Relaxed crystal structures

TiFeCo4Ge2 (P4/mmm), relaxed in r2SCAN:
{"group": "P4/mmm", "cell": {"a": 4.086, "c": 5.709}, "sites": [["Fe", "1a", 0, 0, 0], ["Ti", "1d", 0.5, 0.5, 0.5], ["Ge", "1c", 0.5, 0.5, 0], ["Ge", "1b", 0, 0, 0.5], ["Co", "4i", 0, 0.5, 0.245]]}

FeCo2Be (Fm-3m), relaxed in r2SCAN:
{"group": "Fm-3m", "cell": {"a": 5.437}, "sites": [["Fe", "4a", 0, 0, 0], ["Be", "4b", 0.5, 0.5, 0.5], ["Co", "8c", 0.25, 0.25, 0.25]]}

Co3H (Immm), relaxed in r2SCAN:
{"group": "Immm", "cell": {"a": 2.515, "b": 7.584, "c": 3.574}, "sites": [["H", "2a", 0, 0, 0], ["Co", "2c", 0.5, 0.5, 0], ["Co", "4h", 0, 0.327, 0.5]]}

Co3H (P-3m1), relaxed in r2SCAN:
{"group": "P-3m1", "cell": {"a": 2.523, "c": 6.348}, "sites": [["H", "1a", 0, 0, 0], ["Co", "2d", "1/3", "2/3", 0.184], ["Co", "1b", 0, 0, 0.5]]}

MoFeCo4Ga2 (I41/amd), relaxed in r2SCAN:
{"group": "I4_1/amd", "origin": 1, "cell": {"a": 5.75, "c": 11.622}, "sites": [["Fe", "4a", 0, 0, 0], ["Mo", "4b", 0, 0, 0.5], ["Ga", "8e", 0, 0, 0.2538], ["Co", "16f", 0.2418, 0.25, 0.125]]}

WFeCo4Ga2 (I41/amd), relaxed in r2SCAN:
{"group": "I4_1/amd", "origin": 1, "cell": {"a": 5.748, "c": 11.674}, "sites": [["Fe", "4a", 0, 0, 0], ["W", "4b", 0, 0, 0.5], ["Ga", "8e", 0, 0, 0.2518], ["Co", "16f", 0.2452, 0.25, 0.125]]}

MoFeCo4Ga2 (P4/mmm), relaxed in r2SCAN:
{"group": "P4/mmm", "cell": {"a": 4.111, "c": 5.696}, "sites": [["Fe", "1a", 0, 0, 0], ["Mo", "1d", 0.5, 0.5, 0.5], ["Ga", "1c", 0.5, 0.5, 0], ["Ga", "1b", 0, 0, 0.5], ["Co", "4i", 0, 0.5, 0.2468]]}

MoFeCo4Ga2 (R-3m), relaxed in r2SCAN:
{"group": "R-3m", "cell": {"a": 4.087, "c": 19.947}, "sites": [["Fe", "3a", 0, 0, 0], ["Mo", "3b", 0, 0, 0.5], ["Ga", "6c", 0, 0, 0.2502], ["Co", "6c", 0, 0, 0.123], ["Co", "6c", 0, 0, 0.3738]]}
